Relaxed structures: Ca2Pd3AuSi4

In Ca2Pd3AuSi4, one Au atom in 4 was replaced by Cu, Cd or In. All runs used one cell of 40 atoms, in which the atoms and the lattice relaxed.

Ca2Pd3AuSi4 (P-4m2), relaxed in HSE12s:
{"group": "P-4m2", "cell": {"a": 4.267, "c": 9.75}, "sites": [["Au", "1d", 0, 0, 0.5], ["Ca", "2g", 0, 0.5, 0.2483], ["Pd", "1a", 0, 0, 0], ["Pd", "1b", 0.5, 0.5, 0], ["Pd", "1c", 0.5, 0.5, 0.5], ["Si", "2g", 0, 0.5, 0.6348], ["Si", "2g", 0, 0.5, 0.8771]]}

Ca2Pd3AuSi4 (P-4m2), relaxed in HSE06:
{"group": "P-4m2", "cell": {"a": 4.257, "c": 9.804}, "sites": [["Au", "1d", 0, 0, 0.5], ["Ca", "2g", 0, 0.5, 0.2483], ["Pd", "1a", 0, 0, 0], ["Pd", "1b", 0.5, 0.5, 0], ["Pd", "1c", 0.5, 0.5, 0.5], ["Si", "2g", 0, 0.5, 0.6347], ["Si", "2g", 0, 0.5, 0.8762]]}

Cu substituting for Au in Ca2Pd3AuSi4 (P-4m2), 1 in 4, relaxed in r2SCAN:
{"group": "I-4m2", "cell": {"a": 8.434, "c": 19.743}, "sites": [["Au", "2b", 0, 0, 0.5], ["Au", "4f", 0, 0.5, 0.0011], ["Ca", "8i", 0, 0.249, 0.875], ["Ca", "8i", 0, 0.2519, 0.3746], ["Cu", "2a", 0, 0, 0], ["Pd", "2c", 0, 0.5, 0.25], ["Pd", "2d", 0, 0.5, 0.75], ["Pd", "4e", 0, 0, 0.2504], ["Pd", "8g", 0.2479, 0.2479, 0], ["Pd", "8h", 0.2495, 0.2505, 0.25], ["Si", "8i", 0, 0.2405, 0.0656], ["Si", "8i", 0, 0.2497, 0.1863], ["Si", "8i", 0, 0.2503, 0.5674], ["Si", "8i", 0, 0.2504, 0.687]]}

Cu substituting for Au in Ca2Pd3AuSi4 (P-4m2), 1 in 4, relaxed in PBEsol:
{"group": "I-4m2", "cell": {"a": 8.371, "c": 19.682}, "sites": [["Au", "2b", 0, 0, 0.5], ["Au", "4f", 0, 0.5, 0.0014], ["Ca", "8i", 0, 0.2487, 0.875], ["Ca", "8i", 0, 0.2519, 0.3745], ["Cu", "2a", 0, 0, 0], ["Pd", "2c", 0, 0.5, 0.25], ["Pd", "2d", 0, 0.5, 0.75], ["Pd", "4e", 0, 0, 0.2503], ["Pd", "8g", 0.2486, 0.2486, 0], ["Pd", "8h", 0.2494, 0.2506, 0.25], ["Si", "8i", 0, 0.24, 0.0654], ["Si", "8i", 0, 0.2496, 0.1862], ["Si", "8i", 0, 0.2504, 0.687], ["Si", "8i", 0, 0.2506, 0.5673]]}

Cu substituting for Au in Ca2Pd3AuSi4 (P-4m2), 1 in 4, relaxed in r2SCAN+SOC:
{"group": "I-4m2", "cell": {"a": 8.429, "c": 19.743}, "sites": [["Au", "2b", 0, 0, 0.5], ["Au", "4f", 0, 0.5, 0.001], ["Ca", "8i", 0, 0.249, 0.8751], ["Ca", "8i", 0, 0.2518, 0.3747], ["Cu", "2a", 0, 0, 0], ["Pd", "2c", 0, 0.5, 0.25], ["Pd", "2d", 0, 0.5, 0.75], ["Pd", "4e", 0, 0, 0.2504], ["Pd", "8g", 0.2479, 0.2479, 0], ["Pd", "8h", 0.2495, 0.2505, 0.25], ["Si", "8i", 0, 0.2411, 0.0655], ["Si", "8i", 0, 0.2496, 0.1862], ["Si", "8i", 0, 0.2503, 0.5671], ["Si", "8i", 0, 0.2504, 0.6869]]}

Cu substituting for Au in Ca2Pd3AuSi4 (P-4m2), 1 in 4, relaxed in HSE06:
{"group": "I-4m2", "cell": {"a": 8.477, "c": 19.606}, "sites": [["Au", "2b", 0, 0, 0.5], ["Au", "4f", 0, 0.5, 0.0009], ["Ca", "8i", 0, 0.2485, 0.8751], ["Ca", "8i", 0, 0.2518, 0.3746], ["Cu", "2a", 0, 0, 0], ["Pd", "2c", 0, 0.5, 0.25], ["Pd", "2d", 0, 0.5, 0.75], ["Pd", "4e", 0, 0, 0.2504], ["Pd", "8g", 0.2483, 0.2483, 0], ["Pd", "8h", 0.2494, 0.2506, 0.25], ["Si", "8i", 0, 0.2418, 0.0657], ["Si", "8i", 0, 0.2497, 0.1871], ["Si", "8i", 0, 0.2502, 0.5673], ["Si", "8i", 0, 0.2506, 0.6878]]}

Cd substituting for Au in Ca2Pd3AuSi4 (P-4m2), 1 in 4, relaxed in r2SCAN:
{"group": "I-4m2", "cell": {"a": 8.476, "c": 19.842}, "sites": [["Au", "2b", 0, 0, 0.5], ["Au", "4f", 0, 0.5, 0.501], ["Ca", "8i", 0, 0.2487, 0.3741], ["Ca", "8i", 0, 0.2509, 0.8729], ["Cd", "2a", 0, 0, 0], ["Pd", "2c", 0, 0.5, 0.25], ["Pd", "2d", 0, 0.5, 0.75], ["Pd", "4e", 0, 0, 0.2508], ["Pd", "8g", 0.2475, 0.2475, 0], ["Pd", "8h", 0.2493, 0.2507, 0.75], ["Si", "8i", 0, 0.2499, 0.1887], ["Si", "8i", 0, 0.2499, 0.5671], ["Si", "8i", 0, 0.2503, 0.6867], ["Si", "8i", 0, 0.2587, 0.0705]]}

Cd substituting for Au in Ca2Pd3AuSi4 (P-4m2), 1 in 4, relaxed in PBEsol:
{"group": "I-4m2", "cell": {"a": 8.412, "c": 19.776}, "sites": [["Au", "2b", 0, 0, 0.5], ["Au", "4f", 0, 0.5, 0.5013], ["Ca", "8i", 0, 0.249, 0.374], ["Ca", "8i", 0, 0.2506, 0.873], ["Cd", "2a", 0, 0, 0], ["Pd", "2c", 0, 0.5, 0.25], ["Pd", "2d", 0, 0.5, 0.75], ["Pd", "4e", 0, 0, 0.2507], ["Pd", "8g", 0.248, 0.248, 0], ["Pd", "8h", 0.2493, 0.2507, 0.75], ["Si", "8i", 0, 0.2497, 0.5671], ["Si", "8i", 0, 0.2499, 0.1886], ["Si", "8i", 0, 0.2503, 0.6868], ["Si", "8i", 0, 0.2584, 0.0701]]}

Cd substituting for Au in Ca2Pd3AuSi4 (P-4m2), 1 in 4, relaxed in r2SCAN+SOC:
{"group": "I-4m2", "cell": {"a": 8.47, "c": 19.845}, "sites": [["Au", "2b", 0, 0, 0.5], ["Au", "4f", 0, 0.5, 0.501], ["Ca", "8i", 0, 0.2486, 0.3742], ["Ca", "8i", 0, 0.251, 0.873], ["Cd", "2a", 0, 0, 0], ["Pd", "2c", 0, 0.5, 0.25], ["Pd", "2d", 0, 0.5, 0.75], ["Pd", "4e", 0, 0, 0.2507], ["Pd", "8g", 0.2475, 0.2475, 0], ["Pd", "8h", 0.2493, 0.2507, 0.75], ["Si", "8i", 0, 0.2499, 0.5669], ["Si", "8i", 0, 0.2499, 0.1886], ["Si", "8i", 0, 0.2502, 0.6866], ["Si", "8i", 0, 0.2591, 0.0704]]}

Cd substituting for Au in Ca2Pd3AuSi4 (P-4m2), 1 in 4, relaxed in HSE06:
{"group": "I-4m2", "cell": {"a": 8.525, "c": 19.678}, "sites": [["Au", "2b", 0, 0, 0.5], ["Au", "4f", 0, 0.5, 0.501], ["Ca", "8i", 0, 0.2486, 0.3742], ["Ca", "8i", 0, 0.2512, 0.8729], ["Cd", "2a", 0, 0, 0], ["Pd", "2c", 0, 0.5, 0.25], ["Pd", "2d", 0, 0.5, 0.75], ["Pd", "4e", 0, 0, 0.2508], ["Pd", "8g", 0.2474, 0.2474, 0], ["Pd", "8h", 0.2489, 0.2511, 0.75], ["Si", "8i", 0, 0.2497, 0.1901], ["Si", "8i", 0, 0.25, 0.5667], ["Si", "8i", 0, 0.2502, 0.6874], ["Si", "8i", 0, 0.2594, 0.0708]]}

In substituting for Au in Ca2Pd3AuSi4 (P-4m2), 1 in 4, relaxed in r2SCAN:
{"group": "I-4m2", "cell": {"a": 8.474, "c": 19.896}, "sites": [["Au", "2b", 0, 0, 0.5], ["Au", "4f", 0, 0.5, 0.5018], ["Ca", "8i", 0, 0.2483, 0.3739], ["Ca", "8i", 0, 0.2516, 0.8722], ["In", "2a", 0, 0, 0], ["Pd", "2c", 0, 0.5, 0.25], ["Pd", "2d", 0, 0.5, 0.75], ["Pd", "4e", 0, 0, 0.2507], ["Pd", "8g", 0.248, 0.248, 0], ["Pd", "8h", 0.2492, 0.2508, 0.75], ["Si", "8i", 0, 0.2496, 0.5674], ["Si", "8i", 0, 0.25, 0.1889], ["Si", "8i", 0, 0.2501, 0.6866], ["Si", "8i", 0, 0.2609, 0.0711]]}

In substituting for Au in Ca2Pd3AuSi4 (P-4m2), 1 in 4, relaxed in PBEsol:
{"group": "I-4m2", "cell": {"a": 8.412, "c": 19.826}, "sites": [["Au", "2b", 0, 0, 0.5], ["Au", "4f", 0, 0.5, 0.5022], ["Ca", "8i", 0, 0.2484, 0.3738], ["Ca", "8i", 0, 0.2511, 0.8723], ["In", "2a", 0, 0, 0], ["Pd", "2c", 0, 0.5, 0.25], ["Pd", "2d", 0, 0.5, 0.75], ["Pd", "4e", 0, 0, 0.2508], ["Pd", "8g", 0.2484, 0.2484, 0], ["Pd", "8h", 0.2491, 0.2509, 0.75], ["Si", "8i", 0, 0.2493, 0.5673], ["Si", "8i", 0, 0.2498, 0.1889], ["Si", "8i", 0, 0.2502, 0.6867], ["Si", "8i", 0, 0.2615, 0.0709]]}

In substituting for Au in Ca2Pd3AuSi4 (P-4m2), 1 in 4, relaxed in r2SCAN+SOC:
{"group": "I-4m2", "cell": {"a": 8.468, "c": 19.899}, "sites": [["Au", "2b", 0, 0, 0.5], ["Au", "4f", 0, 0.5, 0.5018], ["Ca", "8i", 0, 0.2482, 0.374], ["Ca", "8i", 0, 0.2517, 0.8723], ["In", "2a", 0, 0, 0], ["Pd", "2c", 0, 0.5, 0.25], ["Pd", "2d", 0, 0.5, 0.75], ["Pd", "4e", 0, 0, 0.2507], ["Pd", "8g", 0.248, 0.248, 0], ["Pd", "8h", 0.2492, 0.2508, 0.75], ["Si", "8i", 0, 0.2496, 0.5671], ["Si", "8i", 0, 0.25, 0.1888], ["Si", "8i", 0, 0.2501, 0.6865], ["Si", "8i", 0, 0.2613, 0.071]]}

In substituting for Au in Ca2Pd3AuSi4 (P-4m2), 1 in 4, relaxed in HSE12s:
{"group": "I-4m2", "cell": {"a": 8.534, "c": 19.648}, "sites": [["Au", "2b", 0, 0, 0.5], ["Au", "4f", 0, 0.5, 0.5016], ["Ca", "8i", 0, 0.2483, 0.3739], ["Ca", "8i", 0, 0.252, 0.872], ["In", "2a", 0, 0, 0], ["Pd", "2c", 0, 0.5, 0.25], ["Pd", "2d", 0, 0.5, 0.75], ["Pd", "4e", 0, 0, 0.2506], ["Pd", "8g", 0.2478, 0.2478, 0], ["Pd", "8h", 0.2487, 0.2513, 0.75], ["Si", "8i", 0, 0.2495, 0.5672], ["Si", "8i", 0, 0.2499, 0.1906], ["Si", "8i", 0, 0.2499, 0.6877], ["Si", "8i", 0, 0.2609, 0.0715]]}

In substituting for Au in Ca2Pd3AuSi4 (P-4m2), 1 in 4, relaxed in HSE06:
{"group": "I-4m2", "cell": {"a": 8.519, "c": 19.737}, "sites": [["Au", "2b", 0, 0, 0.5], ["Au", "4f", 0, 0.5, 0.5018], ["Ca", "8i", 0, 0.2483, 0.3739], ["Ca", "8i", 0, 0.2518, 0.8721], ["In", "2a", 0, 0, 0], ["Pd", "2c", 0, 0.5, 0.25], ["Pd", "2d", 0, 0.5, 0.75], ["Pd", "4e", 0, 0, 0.2506], ["Pd", "8g", 0.2481, 0.2481, 0], ["Pd", "8h", 0.2489, 0.2511, 0.75], ["Si", "8i", 0, 0.2495, 0.5671], ["Si", "8i", 0, 0.2499, 0.19], ["Si", "8i", 0, 0.25, 0.6874], ["Si", "8i", 0, 0.2611, 0.0712]]}
